Relaxed point defects in Rb3VSe4 (Pnma)

Each is one defect in a periodic cell, named by the atoms that it adds and removes. Nearby atoms may have rearranged, and its site needn't be the most stable one. Unless it was free, the lattice is the bulk crystal's, which may come from another functional.

Se in place of one Rb atom (Rb23Se33V8, charge +3), loosely relaxed in r2SCAN+rVV10:
64
Lattice="9.7275 0 9.6875 -9.7275 0 9.6875 0 -11.2195 9.6875" pbc="T T T"
Rb -1.381 -2.849 4.012
Se 1.59 -0.974 4.287
Rb 5.36 -0.585 6.751
Rb -4.358 -0.407 6.852
Se 2.796 -2.809 7.264
Se -1.944 -2.719 7.545
Rb 0.394 -5.145 7.644
Rb 0.432 -0.44 7.559
Se -0.066 -8.385 8.977
Se 3.143 -6.526 9.162
V 2.071 -8.417 9.823
V -2.013 -2.354 9.783
Se 6.474 -0.973 10.1
Se -3.024 -0.409 10.224
Rb 3.564 -2.963 10.454
Se -3.118 -4.114 10.661
Rb -6.389 -2.608 10.657
Se 0.146 -2.093 10.773
Rb -0.494 -10.769 11.646
Rb -0.453 -6.084 11.618
Se -2.877 -8.362 12.02
Se 1.969 -8.41 12.083
Rb 4.481 -6.165 12.48
Rb -5.212 -6.012 12.683
Rb -1.579 -2.986 13.693
Se -4.938 -2.78 13.842
Se 4.819 -2.801 13.75
Se 1.63 -4.642 13.911
Se -8.09 -4.754 14.025
V -2.739 -8.42 14.283
Se 1.556 -0.73 14.277
V 2.727 -2.832 14.573
V -7.054 -2.835 14.69
Se 8.099 -6.51 14.818
Se -1.693 -10.338 14.889
Se -1.618 -6.57 14.984
Se 5.036 -8.528 15.174
Se -4.859 -8.434 15.156
Rb 1.386 -8.615 15.319
Rb -8.209 -8.256 15.552
Rb -4.452 -5.146 16.496
Rb 5.418 -5.159 16.745
Se 2.819 -2.706 16.809
Se -1.958 -2.878 16.924
Rb 0.459 -5.192 17.377
Rb 0.267 -0.421 17.541
Rb -3.543 -8.308 18.376
Rb 6.212 -8.661 18.5
Se -0.081 -8.524 18.518
Se 3.171 -10.335 18.699
Se -6.572 -10.3 18.826
V -2.134 -2.865 19.18
Se 2.998 -6.688 19.408
V 1.918 -8.667 19.494
Se -3.184 -4.776 19.817
Se -0.038 -2.84 20.082
Rb -0.359 -6.121 21.249
Se -2.754 -8.578 21.65
Se 1.472 -9.088 21.816
Se 0.087 -11.142 22.142
Rb -5.376 -10.742 22.22
Rb 4.496 -10.748 22.168
V -2.638 -8.428 23.871
Se -1.373 -10.34 24.364

Se in place of one Rb atom (Rb23Se33V8, charge -1), relaxed in r2SCAN+rVV10:
64
Lattice="9.7275 0 9.6875 -9.7275 0 9.6875 0 -11.2195 9.6875" pbc="T T T"
Rb -1.425 -2.816 3.905
Se 1.558 -0.911 4.4
Rb 5.238 -0.478 6.841
Rb -4.438 -0.472 6.852
Se -2.017 -2.82 7.209
Se 2.799 -2.804 7.269
Rb 0.384 -5.159 7.669
Rb 0.317 -0.422 7.996
Se -0.016 -8.341 9.018
Se 3.215 -6.5 9.194
V -2.163 -2.877 9.473
V 2.098 -8.355 9.881
Se -3.265 -4.773 10.075
Se 6.519 -1.009 10.101
Se -3.234 -0.999 10.176
Se -0.05 -2.96 10.357
Rb 3.53 -2.987 10.497
Rb -6.276 -2.891 10.486
Rb -0.477 -10.748 11.661
Rb -0.554 -6.004 11.83
Se -2.885 -8.412 12.073
Se 1.94 -8.342 12.143
Rb -5.367 -6.116 12.528
Rb 4.505 -6.125 12.519
Se 1.505 -1.349 12.766
Rb -1.735 -1.706 13.332
Se -4.966 -2.789 13.795
Se 4.87 -2.812 13.786
Se -8.15 -4.687 14.028
Se 1.7 -4.631 13.976
V -2.778 -8.492 14.347
V 6.924 -8.398 14.404
V 2.727 -2.669 14.548
V -7.071 -2.8 14.698
Se 2.196 -0.275 14.747
Se 7.911 -6.4 14.901
Se -1.714 -10.409 14.972
Se -1.647 -6.682 15.095
Se -4.89 -8.445 15.218
Se 4.767 -8.396 15.18
Rb 1.352 -8.609 15.45
Rb -4.432 -5.143 16.417
Rb 5.164 -5.103 16.471
Se -1.973 -2.804 16.809
Se 2.813 -2.737 16.881
Rb 0.487 -5.113 17.235
Rb 0.355 -0.432 17.598
Rb 6.247 -8.287 18.408
Rb -3.45 -8.431 18.502
Se -0.019 -8.287 18.607
Se 3.227 -10.14 18.726
Se -6.545 -10.246 18.912
Se 3.157 -6.408 18.963
V -2.118 -2.874 19.077
V 2.074 -8.344 19.516
Se -3.204 -4.777 19.699
Se -0.036 -2.892 20.029
Rb -0.515 -6.165 21.335
Se 1.906 -8.49 21.757
Se -2.768 -8.708 21.857
Rb 4.421 -10.731 22.031
Rb -5.443 -10.751 22.177
Se -1.7 -10.089 25.117
Rb 1.291 -8.215 25.062

Se in place of one Rb atom (Rb23Se33V8, charge +2, atomic moments summing to 0.6 μB), loosely relaxed in r2SCAN+rVV10:
64
Lattice="9.7275 0 9.6875 -9.7275 0 9.6875 0 -11.2195 9.6875" pbc="T T T"
Rb -1.372 -2.867 3.992
Se 1.62 -0.992 4.272
Rb 5.38 -0.559 6.773
Rb -4.464 -0.454 6.777
Se 2.806 -2.791 7.295
Se -1.936 -2.695 7.473
Rb 0.45 -0.397 7.475
Rb 0.4 -5.158 7.634
Se -0.062 -8.423 8.958
Se 3.127 -6.501 9.198
V -2.081 -2.319 9.697
V 2.067 -8.413 9.824
Se 6.462 -0.957 10.094
Se -3.249 -0.47 10.111
Se -3.02 -4.15 10.631
Rb 3.481 -2.871 10.606
Se 0.05 -1.782 10.63
Rb -6.358 -2.667 10.716
Rb -0.494 -10.779 11.626
Rb -0.418 -6.101 11.691
Se -2.884 -8.383 12.02
Se 1.968 -8.441 12.086
Rb 4.416 -6.107 12.515
Rb -5.128 -5.97 12.704
Rb -1.369 -2.85 13.682
Se 4.926 -2.918 13.897
Se -4.876 -2.762 13.889
Se -8.029 -4.754 14.035
Se 1.65 -4.688 14.037
Se 1.811 -0.931 14.243
V -2.766 -8.428 14.285
V -7.007 -2.83 14.713
Se 8.161 -6.556 14.835
V 2.825 -2.898 14.79
Se -1.718 -10.341 14.895
Se -1.668 -6.571 14.999
Se -4.893 -8.436 15.142
Se 5.038 -8.504 15.198
Rb 1.371 -8.484 15.311
Rb -8.24 -8.417 15.513
Rb -4.458 -5.138 16.534
Rb 5.48 -5.202 16.727
Se -1.96 -2.866 16.918
Se 2.951 -2.943 17.056
Rb 0.455 -5.193 17.394
Rb 0.447 -0.528 17.401
Rb -3.556 -8.326 18.346
Rb 6.203 -8.643 18.514
Se -0.095 -8.498 18.497
Se 3.164 -10.311 18.685
Se -6.548 -10.265 18.822
V -2.141 -2.846 19.177
V 1.895 -8.657 19.498
Se 2.983 -6.685 19.486
Se -3.211 -4.741 19.83
Se -0.042 -2.821 20.078
Rb -0.356 -6.108 21.255
Se -2.867 -8.442 21.637
Se -0.336 -10.888 21.82
Se 1.38 -9.177 21.785
Rb 4.487 -10.828 22.213
Rb -5.365 -10.733 22.249
V -2.654 -8.417 23.855
Se -1.416 -10.385 24.231

Se in place of one V atom (Rb24Se33V7, charge +1), relaxed in r2SCAN+rVV10:
64
Lattice="9.7275 0 9.6875 -9.7275 0 9.6875 0 -11.2195 9.6875" pbc="T T T"
Rb -1.426 -2.658 3.944
Se 1.648 -0.868 4.38
Rb 5.28 -0.498 6.834
Rb -4.469 -0.434 6.821
Se -2.063 -2.79 7.212
Se 2.897 -2.821 7.266
Rb 0.434 -5.051 7.606
Rb 0.425 -0.504 7.693
Se 0.088 -8.283 8.881
V -2.208 -2.801 9.473
Se 4.477 -5.722 9.62
Se 2.274 -8.338 9.796
Se -3.274 -4.696 10.123
Se 6.487 -0.991 10.147
Se -3.323 -0.934 10.134
Se -0.091 -2.793 10.351
Rb -6.344 -2.891 10.651
Rb 3.314 -2.647 10.694
Rb -0.319 -10.672 11.56
Rb -0.509 -6.029 11.688
Se -2.863 -8.438 12.041
Se 2.06 -8.227 12.109
Rb -5.33 -6.111 12.503
Rb 4.517 -5.99 12.932
Rb -1.423 -2.708 13.591
Se -4.887 -2.757 13.786
Se 4.827 -2.735 13.903
Se -8.098 -4.623 13.991
Se 1.598 -4.592 14.07
Se 1.635 -0.853 14.075
V -2.736 -8.477 14.306
V 6.942 -8.484 14.372
V -6.99 -2.764 14.696
V 2.703 -2.737 14.764
Se -1.681 -10.387 14.929
Se -1.584 -6.647 14.99
Se 8.059 -6.649 15.116
Se -4.859 -8.444 15.189
Se 4.838 -8.489 15.281
Rb 1.381 -8.573 15.439
Rb -4.435 -5.176 16.171
Rb 5.249 -5.131 16.546
Se -2.067 -2.92 16.923
Se 2.818 -2.753 17.034
Rb 0.46 -5.202 17.349
Rb 0.331 -0.49 17.36
Rb -3.386 -8.558 18.423
Rb 6.244 -8.365 18.452
Se 0.009 -8.449 18.672
Se 3.226 -10.328 18.862
Se 3.196 -6.559 18.911
Se -6.609 -10.467 19.014
V -2.2 -2.867 19.16
V 2.126 -8.463 19.538
Se -3.135 -4.899 19.984
Se -0.136 -2.951 20.068
Rb -0.514 -10.756 21.323
Rb -0.403 -6.204 21.483
Se 2.009 -8.494 21.799
Se -2.934 -8.397 21.802
Rb 4.446 -10.767 22.216
Rb -5.312 -10.745 22.264
Se -1.723 -10.411 24.636
Rb 1.346 -8.585 25.012

Se in place of one V atom (Rb24Se33V7, charge -3), relaxed in r2SCAN+rVV10:
64
Lattice="9.7275 0 9.6875 -9.7275 0 9.6875 0 -11.2195 9.6875" pbc="T T T"
Rb -1.363 -2.596 3.869
Se 1.686 -0.869 4.395
Rb -4.399 -0.474 6.844
Rb 5.357 -0.433 6.877
Se -1.971 -2.833 7.217
Se 2.895 -2.779 7.304
Rb 0.391 -5.227 7.679
Rb 0.418 -0.473 7.697
Se -0.479 -8.427 8.726
Se 3.21 -5.98 9.29
V -2.069 -2.794 9.498
Se -3.118 -0.896 10.127
Se 2.843 -8.386 10.215
Se -3.187 -4.631 10.244
Se 6.544 -0.955 10.235
Se 0.055 -2.796 10.355
Rb 3.516 -2.84 10.621
Rb -6.228 -2.733 10.618
Rb -0.18 -10.565 11.331
Rb -0.197 -6.261 11.326
Se -2.875 -8.413 12.066
Se 2.054 -8.395 12.511
Rb 4.459 -6.081 12.526
Rb -5.311 -6.061 12.559
Rb -1.366 -2.99 13.567
Se -4.834 -2.779 13.86
Se 4.904 -2.834 13.861
Se 1.676 -4.72 14.071
Se -8.078 -4.633 14.069
Se 1.674 -0.96 14.073
V -2.707 -8.414 14.315
V 7.002 -8.418 14.304
V -6.96 -2.758 14.736
V 2.776 -2.848 14.734
Se -1.617 -10.317 14.934
Se -1.598 -6.528 14.943
Se 8.093 -6.531 14.916
Se -4.826 -8.408 15.221
Se 4.904 -8.421 15.225
Rb 1.425 -8.44 15.61
Rb -8.288 -8.429 15.694
Rb -4.389 -5.137 16.531
Rb 5.366 -5.197 16.572
Se -1.975 -2.788 16.903
Se 2.895 -2.843 16.991
Rb 0.42 -5.145 17.386
Rb 0.393 -0.402 17.365
Rb 6.082 -8.458 18.494
Rb -3.734 -8.413 18.556
Se -0.075 -8.412 18.764
Se 3.143 -6.548 18.947
Se -6.52 -10.808 18.972
Se 3.125 -10.314 18.958
V -2.07 -2.802 19.187
V 2.047 -8.423 19.641
Se -3.106 -4.704 19.834
Se 0.058 -2.809 20.043
Rb -0.425 -10.782 21.407
Rb -0.424 -6.046 21.408
Se -2.848 -8.415 21.72
Se 1.962 -8.413 21.913
Rb 4.425 -10.764 22.25
Rb -5.283 -10.733 22.204
Se -1.651 -10.317 24.603

Rb in place of one Se atom (Rb25Se31V8, charge +1), loosely relaxed in r2SCAN+rVV10:
64
Lattice="9.7275 0 9.6875 -9.7275 0 9.6875 0 -11.2195 9.6875" pbc="T T T"
Rb -1.418 -2.733 3.973
Se 1.597 -0.853 4.307
V 2.722 -2.656 5.085
Rb 5.686 -0.624 6.573
Rb -4.415 -0.473 6.866
Se -2.12 -2.977 7.251
Se 2.917 -2.459 7.369
Rb 0.089 -0.538 7.528
Rb 0.544 -5.05 7.75
Se 0.119 -8.379 8.931
Se 3.272 -6.465 9.301
V -2.163 -2.822 9.519
V 2.198 -8.388 9.873
Se 6.302 -0.952 10.049
Se -3.231 -0.913 10.112
Se -3.244 -4.638 10.325
Se -0.015 -2.768 10.335
Rb -6.314 -2.789 10.58
Rb 3.405 -3.152 10.723
Rb -0.576 -10.672 11.56
Rb -0.408 -6.083 11.654
Se -3.015 -8.31 12.005
Se 1.979 -8.455 12.125
Rb -5.467 -6.055 12.549
Rb 4.455 -6.171 12.642
Rb -1.386 -2.957 13.576
Se -4.93 -2.759 13.805
Se 4.887 -2.907 13.876
Se 1.679 -1.037 13.961
Se 1.677 -4.781 14.088
Se -8.103 -4.576 14.245
V -2.809 -8.332 14.269
V 7.007 -8.462 14.43
V 2.752 -2.876 14.718
Se -1.762 -10.282 14.823
Se -1.686 -6.482 14.949
Se 8.024 -6.555 15.139
Se -4.872 -8.336 15.247
Rb 1.283 -8.315 15.345
Se 4.896 -8.622 15.381
Rb 5.161 -5.182 16.443
Rb -4.498 -5.066 16.497
Se -1.875 -2.896 16.933
Se 2.849 -2.798 16.981
Rb 0.46 -5.198 17.431
Rb 0.516 -0.455 17.376
Rb 6.61 -7.833 18.363
Rb 3.554 -10.422 18.546
Rb -3.442 -8.3 18.487
Se -0.041 -8.627 18.551
Se 3.334 -6.584 18.807
Se -6.424 -10.24 18.872
V -2.172 -2.808 19.177
V 1.764 -7.909 19.743
Se -3.191 -4.726 19.83
Se -0.096 -2.732 20.125
Rb -0.514 -10.784 21.381
Rb -0.515 -6.006 21.58
Se 2.152 -8.758 21.799
Se -2.874 -8.426 21.86
Rb -5.324 -10.745 22.182
Rb 4.662 -10.899 22.544
Se -1.457 -10.254 24.679
Rb 1.439 -8.305 25.069

Rb in place of one Se atom (Rb25Se31V8, charge +3), loosely relaxed in r2SCAN+rVV10:
64
Lattice="9.7275 0 9.6875 -9.7275 0 9.6875 0 -11.2195 9.6875" pbc="T T T"
Rb -1.482 -2.648 3.878
Se 1.837 -0.586 4.258
V 2.661 -2.633 4.969
Rb 5.187 -0.469 6.879
Rb -4.528 -0.651 6.958
Se -1.989 -2.927 7.17
Se 2.691 -2.702 7.23
Rb 0.509 -5.166 7.49
Rb 0.3 -0.462 7.744
Se 0.839 -8.396 8.568
V -2.104 -2.946 9.431
Se 3.735 -6.61 9.568
Se -3.285 -4.772 10.126
Se -3.102 -1.006 10.074
Se 6.455 -0.792 10.142
Se -0.008 -3.012 10.329
Rb -6.291 -2.804 10.58
Rb 3.436 -2.801 10.569
Rb -0.655 -10.671 11.773
Rb -0.673 -6.108 11.776
Rb 2.877 -8.441 12.284
Se -3.25 -8.391 12.447
Rb -5.517 -5.942 12.543
Rb 5.032 -5.673 12.817
Rb -1.46 -2.869 13.588
Se 1.805 -4.955 13.932
Se -8.267 -4.387 13.892
Se -4.92 -2.951 13.947
Se 4.796 -2.643 13.916
Se 1.484 -1.123 13.978
V 6.842 -8.471 14.276
V -3.166 -8.402 14.703
V 2.661 -2.935 14.668
Se 7.944 -6.605 14.961
Se -1.951 -10.209 15.246
Se 4.729 -8.43 15.166
Se -1.954 -6.605 15.275
Rb 1.394 -8.388 15.707
Se -5.414 -8.402 15.836
Rb 5.24 -5.167 16.534
Rb -4.54 -4.951 16.684
Se 2.737 -2.92 16.927
Se -2.007 -2.687 16.892
Rb 0.508 -0.475 17.284
Rb 0.305 -5.118 17.462
V -6.619 -8.412 18.086
Rb -3.09 -8.468 18.428
Rb 6.156 -8.425 18.513
Se 0.036 -8.386 18.742
Se 3.195 -6.517 18.832
Se 3.162 -10.312 18.858
Se -6.033 -10.253 19.219
V -2.113 -2.641 19.152
V 2.164 -8.401 19.537
Se -3.127 -4.561 19.824
Se -0.012 -2.589 20.044
Rb -0.404 -10.786 21.275
Rb -0.45 -6.053 21.337
Se -3.006 -8.423 21.7
Se 2.058 -8.377 21.782
Rb 4.212 -10.846 22.214
Rb -4.699 -11.186 22.435
Se -1.89 -10.428 24.568
Rb 0.926 -8.662 24.651

Rb in place of one Se atom (Rb25Se31V8, charge +2, atomic moments summing to 0.9 μB), relaxed in r2SCAN+rVV10:
64
Lattice="9.7275 0 9.6875 -9.7275 0 9.6875 0 -11.2195 9.6875" pbc="T T T"
Rb -1.418 -2.678 3.988
Se 1.605 -0.845 4.298
V 2.723 -2.651 5.078
Rb 5.706 -0.625 6.546
Rb -4.425 -0.488 6.864
Se -2.122 -2.988 7.252
Se 2.929 -2.441 7.364
Rb 0.085 -0.581 7.509
Rb 0.561 -5.048 7.753
Se 0.13 -8.387 8.934
Se 3.283 -6.478 9.289
V -2.175 -2.826 9.518
V 2.208 -8.398 9.87
Se 6.292 -0.951 10.029
Se -3.223 -0.898 10.098
Se -3.279 -4.639 10.315
Se -0.027 -2.776 10.335
Rb -6.31 -2.671 10.592
Rb 3.388 -3.178 10.723
Rb -0.569 -10.674 11.55
Rb -0.417 -6.093 11.643
Se -3.026 -8.326 11.999
Se 1.987 -8.455 12.119
Rb 4.444 -6.176 12.635
Rb -5.399 -6.01 12.609
Rb -1.39 -2.974 13.575
Se -4.93 -2.75 13.8
Se 4.886 -2.93 13.879
Se 1.696 -1.019 13.965
Se 1.67 -4.776 14.074
Se -8.098 -4.58 14.236
V -2.818 -8.342 14.266
V 7.01 -8.449 14.447
V 2.751 -2.877 14.715
Se -1.757 -10.282 14.837
Se -1.701 -6.486 14.945
Se -4.883 -8.348 15.239
Se 8.039 -6.547 15.152
Rb 1.263 -8.328 15.282
Se 4.896 -8.613 15.41
Rb -8.272 -8.31 15.437
Rb 5.18 -5.183 16.436
Rb -4.506 -5.063 16.502
Se -1.882 -2.898 16.931
Se 2.85 -2.823 16.984
Rb 0.441 -5.162 17.358
Rb 0.518 -0.465 17.384
Rb 6.672 -7.823 18.352
Rb 3.557 -10.428 18.525
Rb -3.483 -8.327 18.487
Se -0.003 -8.647 18.565
Se 3.313 -6.64 18.796
Se -6.423 -10.26 18.876
V -2.181 -2.815 19.173
V 1.725 -7.858 19.78
Se -3.203 -4.735 19.815
Se -0.103 -2.754 20.127
Rb -0.545 -10.824 21.422
Rb -0.592 -5.942 21.64
Se 2.168 -8.752 21.776
Se -2.864 -8.417 21.871
Rb -5.315 -10.731 22.188
Rb 4.71 -10.941 22.563
Se -1.44 -10.227 24.693

V in place of one Se atom (Rb24Se31V9, charge +1), relaxed in r2SCAN+rVV10:
64
Lattice="9.7275 0 9.6875 -9.7275 0 9.6875 0 -11.2195 9.6875" pbc="T T T"
Rb -1.443 -2.793 3.954
Se 1.674 -0.84 4.398
Rb 5.285 -0.493 6.898
Rb -4.478 -0.501 6.961
Se -2.004 -2.81 7.275
Se 2.828 -2.788 7.324
Rb 0.443 -5.126 7.698
Rb 0.409 -0.478 7.745
Se 0.166 -8.403 9.027
Se 3.415 -6.363 9.546
V -2.106 -2.853 9.542
Se -3.225 -4.728 10.193
Se 6.523 -0.862 10.193
V 2.286 -8.404 10.271
Se -3.162 -0.98 10.256
Se 0.01 -2.876 10.414
Rb -6.255 -2.824 10.644
Rb 3.475 -2.777 10.636
Rb -0.496 -10.736 11.744
Rb -0.524 -6.082 11.758
Se -2.974 -8.417 12.207
Rb -5.365 -6.05 12.601
Rb 4.587 -5.935 12.732
Rb -1.436 -2.763 13.645
Se -4.897 -2.855 13.917
Se 4.82 -2.749 13.919
Se 1.644 -4.738 14.073
Se -8.149 -4.629 14.08
Se 1.59 -0.944 14.107
V 6.9 -8.415 14.339
V -2.891 -8.429 14.477
V -7.024 -2.773 14.752
V 2.694 -2.824 14.755
Se 7.981 -6.527 15.006
Se -1.766 -10.296 15.105
Se -1.736 -6.59 15.128
Se 4.779 -8.412 15.214
Se -5.034 -8.422 15.409
Rb 1.362 -8.443 15.488
Rb -4.455 -5.116 16.636
Rb 5.286 -5.123 16.576
Se -1.994 -2.803 16.966
Se 2.82 -2.83 17.015
Rb 0.414 -5.142 17.431
Rb 0.435 -0.484 17.41
V -7.151 -8.413 18.133
Rb -3.28 -8.424 18.457
Rb 6.291 -8.425 18.498
Se 0.037 -8.414 18.679
Se 3.224 -10.312 18.891
Se 3.239 -6.539 18.88
V -2.101 -2.748 19.235
Se -6.334 -10.462 19.251
V 2.159 -8.419 19.532
Se -3.165 -4.613 19.948
Se 0.016 -2.74 20.106
Rb -0.419 -10.76 21.349
Rb -0.424 -6.065 21.359
Se -2.914 -8.406 21.766
Se 2.031 -8.409 21.785
Rb 4.364 -10.778 22.281
Rb -5.122 -10.887 22.418
Se -1.775 -10.329 24.672
Rb 1.068 -8.459 24.796

V in place of one Se atom (Rb24Se31V9, charge +3, atomic moments summing to 3.5 μB), relaxed in r2SCAN+rVV10:
64
Lattice="9.7275 0 9.6875 -9.7275 0 9.6875 0 -11.2195 9.6875" pbc="T T T"
Rb -1.399 -2.776 4.078
Se 1.682 -0.799 4.339
V 2.858 -2.529 5.122
Rb 5.896 -0.295 6.277
Rb -4.532 -0.481 6.911
Se -2.211 -2.914 7.302
Se 3.126 -2.253 7.517
Rb 0.101 -0.566 7.71
Rb 0.396 -5.002 7.854
Se -0.01 -8.321 9.012
V 3.962 -0.535 8.979
Se 3.201 -6.44 9.227
V -2.335 -2.816 9.558
Se 6.275 -0.547 9.773
V 2.101 -8.327 9.879
Se -3.335 -0.863 10.143
Se 6.373 -4.441 10.202
Se -3.446 -4.654 10.286
Se -0.211 -2.819 10.413
Rb -6.382 -2.546 10.653
Rb 3.01 -3.253 11.062
Rb -0.533 -10.582 11.663
Rb -0.556 -6.083 11.703
Se -3.01 -8.352 12.099
Se 1.967 -8.312 12.131
Rb 4.494 -6.108 12.609
Rb -5.265 -5.952 12.78
Rb -1.31 -3.052 13.647
Se -4.842 -2.637 13.831
Se 4.873 -2.971 14.032
Se 1.678 -1.089 14.019
Se 1.674 -4.842 14.16
V 7.166 -8.175 14.293
V -2.814 -8.384 14.354
Se -7.947 -4.473 14.416
V 2.725 -2.929 14.826
Se 8.122 -6.223 14.924
Se -1.756 -10.311 14.962
Se -1.725 -6.513 15.048
Se 5.053 -8.371 15.21
Se -4.914 -8.382 15.264
Rb 1.293 -8.389 15.287
Rb -8.208 -8.046 15.629
Rb -4.51 -5.07 16.572
Rb 5.137 -5.244 16.676
Se -1.95 -2.861 16.919
Se 2.773 -2.846 17.093
Rb 0.487 -0.388 17.317
Rb 0.45 -5.209 17.457
Rb -3.567 -8.429 18.457
Rb 6.398 -8.183 18.451
Se -0.083 -8.537 18.593
Se -6.566 -10.222 18.915
V 2.106 -8.79 19.043
V -2.281 -2.642 19.124
Se 3.173 -6.841 19.386
Se -0.243 -2.548 20.114
Se 2.487 -10.823 20.232
Rb -0.293 -5.941 21.31
Rb -0.626 -10.845 21.454
Se -2.714 -8.243 21.713
Rb -5.269 -10.514 22.149
Rb 4.775 -10.998 22.645
Se -1.228 -9.889 24.633

V in place of one Se atom (Rb24Se31V9, charge -1), relaxed in r2SCAN+rVV10:
64
Lattice="9.7275 0 9.6875 -9.7275 0 9.6875 0 -11.2195 9.6875" pbc="T T T"
Rb -1.429 -2.738 3.91
Se 1.666 -0.892 4.358
Rb -4.379 -0.49 6.802
Rb 5.215 -0.388 6.842
Se -2.069 -2.982 7.194
Se 2.886 -2.819 7.287
Rb 0.295 -0.704 7.563
Rb 0.476 -5.171 7.682
Se 0.032 -8.41 8.998
Se 3.252 -6.543 9.206
V -2.164 -2.898 9.471
V 2.157 -8.426 9.875
Se -3.257 -0.979 10.065
Se -3.226 -4.758 10.203
Se 6.436 -0.846 10.17
Se -0.04 -2.874 10.36
Rb -6.29 -2.793 10.579
Rb 3.414 -2.772 10.591
Rb -0.48 -10.701 11.682
Rb -0.415 -6.125 11.674
Se -2.959 -8.401 12.044
Se 2.029 -8.432 12.145
Rb 4.458 -6.064 12.492
Rb -5.362 -6.05 12.605
Rb -1.416 -3.069 13.635
Se -4.871 -2.802 13.832
Se 4.845 -2.768 13.795
Se 1.57 -0.975 14.009
Se 1.7 -4.758 14.1
Se -8.116 -4.665 14.068
V -2.794 -8.392 14.319
V 6.967 -8.382 14.315
V -6.989 -2.791 14.71
V 2.73 -2.804 14.694
Se -1.653 -10.248 15.014
Se -1.675 -6.516 15.002
Se 8.044 -6.501 15.008
Se 4.822 -8.384 15.149
Se -4.904 -8.412 15.228
Rb 1.393 -8.357 15.451
Rb 5.169 -5.157 16.446
Rb -4.413 -5.125 16.541
Se -2.068 -2.69 16.9
Se 2.871 -2.706 16.947
Rb 0.368 -4.985 17.339
Rb 0.433 -0.431 17.353
Rb 6.396 -8.211 18.339
Rb -3.496 -8.464 18.445
Se 2.903 -10.447 18.793
Se -6.499 -10.312 18.873
Se 3.086 -5.992 18.936
V -2.169 -2.708 19.173
V 1.107 -9.003 19.537
V 2.797 -8.164 19.709
Se -3.203 -4.634 19.826
Se -0.045 -2.691 20.046
Rb -0.407 -5.951 21.364
Rb -0.719 -11.044 21.602
Se -2.794 -8.402 21.711
Se 1.719 -8.588 21.849
Rb -5.274 -10.762 22.19
Rb 4.354 -10.764 22.254
Se -1.714 -10.254 24.769
Rb 1.363 -8.42 25.15

V in place of one Se atom (Rb24Se31V9, charge +2, atomic moments summing to 0.9 μB), relaxed in r2SCAN+rVV10:
64
Lattice="9.7275 0 9.6875 -9.7275 0 9.6875 0 -11.2195 9.6875" pbc="T T T"
Rb -1.467 -2.784 3.945
Se 1.657 -0.819 4.418
V 2.655 -2.777 5.082
Rb 5.223 -0.499 6.903
Rb -4.44 -0.6 7.012
Se -1.978 -2.856 7.288
Se 2.773 -2.813 7.342
Rb 0.435 -5.176 7.689
Rb 0.408 -0.48 7.765
Se 0.446 -8.419 8.877
Se 3.438 -6.44 9.536
V -2.096 -2.911 9.556
V 2.395 -8.412 10.222
Se -3.18 -4.815 10.185
Se 6.56 -0.783 10.19
Se -3.187 -1.051 10.274
Se 0.021 -2.904 10.414
Rb -6.251 -2.926 10.646
Rb 3.476 -2.669 10.646
Rb -0.483 -10.731 11.742
Rb -0.489 -6.09 11.742
Se -3.041 -8.41 12.302
Rb -5.41 -6.022 12.607
Rb 4.649 -5.881 12.765
Rb -1.471 -2.793 13.629
Se -4.94 -2.89 13.949
Se 4.792 -2.717 13.943
Se 1.646 -4.767 14.094
Se -8.199 -4.625 14.084
Se 1.544 -0.96 14.094
V 6.85 -8.432 14.35
V -2.956 -8.408 14.555
V 2.661 -2.823 14.766
Se 7.903 -6.53 15.029
Se -1.829 -10.246 15.183
Se 4.723 -8.42 15.19
Se -1.818 -6.58 15.189
Rb 1.362 -8.42 15.499
Se -5.18 -8.411 15.575
Rb 5.243 -5.118 16.577
Rb -4.44 -5.012 16.704
Se -1.984 -2.758 16.979
Se 2.785 -2.808 17.027
Rb 0.416 -5.131 17.45
Rb 0.439 -0.453 17.392
V -6.683 -8.403 17.605
Rb -3.176 -8.417 18.517
Rb 6.34 -8.424 18.451
Se 0.066 -8.41 18.653
Se 3.245 -10.309 18.899
Se 3.266 -6.528 18.888
Se -6.282 -10.376 19.211
V -2.09 -2.692 19.247
V 2.184 -8.41 19.517
Se -3.192 -4.544 19.969
Se 0.026 -2.708 20.109
Rb -0.429 -10.776 21.323
Rb -0.439 -6.051 21.34
Se -2.915 -8.415 21.776
Se 2.034 -8.404 21.769
Rb 4.321 -10.797 22.291
Rb -5.078 -10.949 22.446
Se -1.86 -10.362 24.696
Rb 0.884 -8.481 24.694
